Relaxed structures: P3121 GaPO4(0001) on P63/mmc WS2(0001)

4 cells of GaPO4(0001) on 9 of WS2(0001), with [1-210] along [11-20]; the film is strained by −1.9% and −1.9% in the plane and +1.6% along its normal. The learned potential PET-MAD placed the film on the substrate, for up to three pairs of terminations. DFT then relaxed up to 6 Å on each side of the interface, with the rest of the substrate held and the rest of the film rigid, and the same atoms of each slab alone.

The strained slab of P3121 GaPO4(0001) alone (24 Ga, 96 O and 24 P atoms), relaxed in r2SCAN+rVV10:
144
Lattice="9.5022 0 0 -4.7511 8.2292 0 0 0 34.56" pbc="T T F"
O 6.594 0.994 6.577
O 3.862 6.757 6.849
O 0.439 1.156 6.852
O -1.021 5.33 6.904
Ga 8.312 0.273 6.974
O 3.066 4.369 7.136
P 3.735 5.485 7.797
Ga -1.327 6.923 7.779
O 0.264 7.821 7.934
P 5.984 0.792 7.986
O -2.962 7.645 7.995
P 1.39 0.933 8.056
O 2.737 1.649 8.105
O -1.375 3.08 8.144
P -0.869 4.483 8.216
O 5.192 5.143 8.279
O 7.353 0.467 8.739
O 0.562 4.567 8.722
O 5.338 1.928 8.771
O 3.068 6.038 9.118
O -1.664 5.564 9.19
O 0.634 1.3 9.321
Ga 3.731 1.77 9.702
Ga 8.407 1.654 9.814
Ga 6.013 5.648 9.792
Ga 1.502 5.636 9.878
O 3.095 3.229 10.544
O -1.589 3.164 10.644
O -3.967 7.207 10.593
O 0.806 7.189 10.562
O 3.733 0.49 11.077
O 8.414 0.513 11.295
O 5.977 4.584 11.28
O 1.26 4.651 11.394
P -0.157 7.572 11.689
P 4.566 7.59 11.721
P 2.169 3.487 11.754
P 6.922 3.484 11.753
O 1.309 2.271 12.096
O 6.06 2.271 12.096
O -1.067 6.386 12.096
O 3.684 6.386 12.096
O -1.767 3.841 12.984
O 2.984 3.841 12.984
O -4.142 7.956 12.984
O 0.609 7.956 12.984
Ga 1.316 1.269 13.623
Ga 6.067 1.269 13.623
Ga -1.06 5.383 13.623
Ga 3.691 5.383 13.623
O 2.979 0.986 14.296
O 7.73 0.986 14.296
O 0.603 5.1 14.296
O 5.354 5.1 14.296
O 0.404 1.912 15.074
O 5.155 1.912 15.074
O -1.971 6.027 15.074
O 2.78 6.027 15.074
P 3.695 1.656 15.475
P 8.447 1.656 15.475
P 1.32 5.77 15.475
P 6.071 5.77 15.475
O -1.692 3.005 15.832
O 3.059 3.005 15.832
O -4.067 7.119 15.832
O 0.684 7.119 15.832
O 3.581 0.767 16.715
O 8.332 0.767 16.715
O 1.206 4.881 16.715
O 5.957 4.881 16.715
Ga 2.186 3.499 17.359
Ga 6.937 3.499 17.359
Ga -0.19 7.614 17.359
Ga 4.561 7.614 17.359
O 1.111 2.202 18.037
O 5.862 2.202 18.037
O -1.265 6.316 18.037
O 3.486 6.316 18.037
O -1.549 3.967 18.807
O 3.202 3.967 18.807
O -3.925 8.082 18.807
O 0.826 8.082 18.807
P 1.337 1.243 19.212
P 6.088 1.243 19.212
P -1.039 5.357 19.212
P 3.712 5.357 19.212
O 2.825 1.119 19.562
O 7.576 1.119 19.562
O 0.449 5.233 19.562
O 5.2 5.233 19.562
O 0.627 1.781 20.456
O 5.378 1.781 20.456
O -1.749 5.895 20.456
O 3.002 5.895 20.456
Ga 3.686 1.627 21.091
Ga 8.438 1.627 21.091
Ga 1.311 5.742 21.091
Ga 6.062 5.742 21.091
O -1.649 3.207 21.77
O 3.102 3.207 21.77
O -4.024 7.321 21.77
O 0.727 7.321 21.77
O 3.584 0.517 22.542
O 8.335 0.517 22.542
O 1.209 4.631 22.542
O 5.96 4.631 22.542
P 2.161 3.496 22.946
P 6.912 3.496 22.946
P -0.215 7.611 22.946
P 4.536 7.611 22.946
O 1.306 2.294 23.403
O 6.057 2.294 23.403
O -1.078 6.432 23.368
O 3.673 6.432 23.368
O -1.706 3.894 24.1
O 3.045 3.894 24.1
O -4.103 7.963 24.189
O 0.648 7.963 24.189
Ga 1.502 1.163 24.83
Ga 6.253 1.163 24.83
Ga -1.088 5.396 24.93
Ga 3.663 5.396 24.93
O 3.226 1.125 25.485
O 7.978 1.125 25.485
O 0.616 5.18 25.514
O 5.367 5.18 25.514
O -2.028 6.15 26.281
O 2.723 6.15 26.281
O -1.385 3.496 26.443
O 3.366 3.496 26.443
O 0.609 1.962 26.489
O 5.36 1.962 26.489
P -0.97 2.021 26.606
P 3.781 2.021 26.606
P 1.252 5.957 26.722
P 6.003 5.957 26.722
O -4.141 7.2 27.166
O 0.611 7.2 27.166
Ga 1.855 3.225 27.525
Ga 6.606 3.225 27.525
O 1.224 4.829 27.913
O 5.975 4.829 27.913
O 3.078 1.746 27.964
O 7.829 1.746 27.964
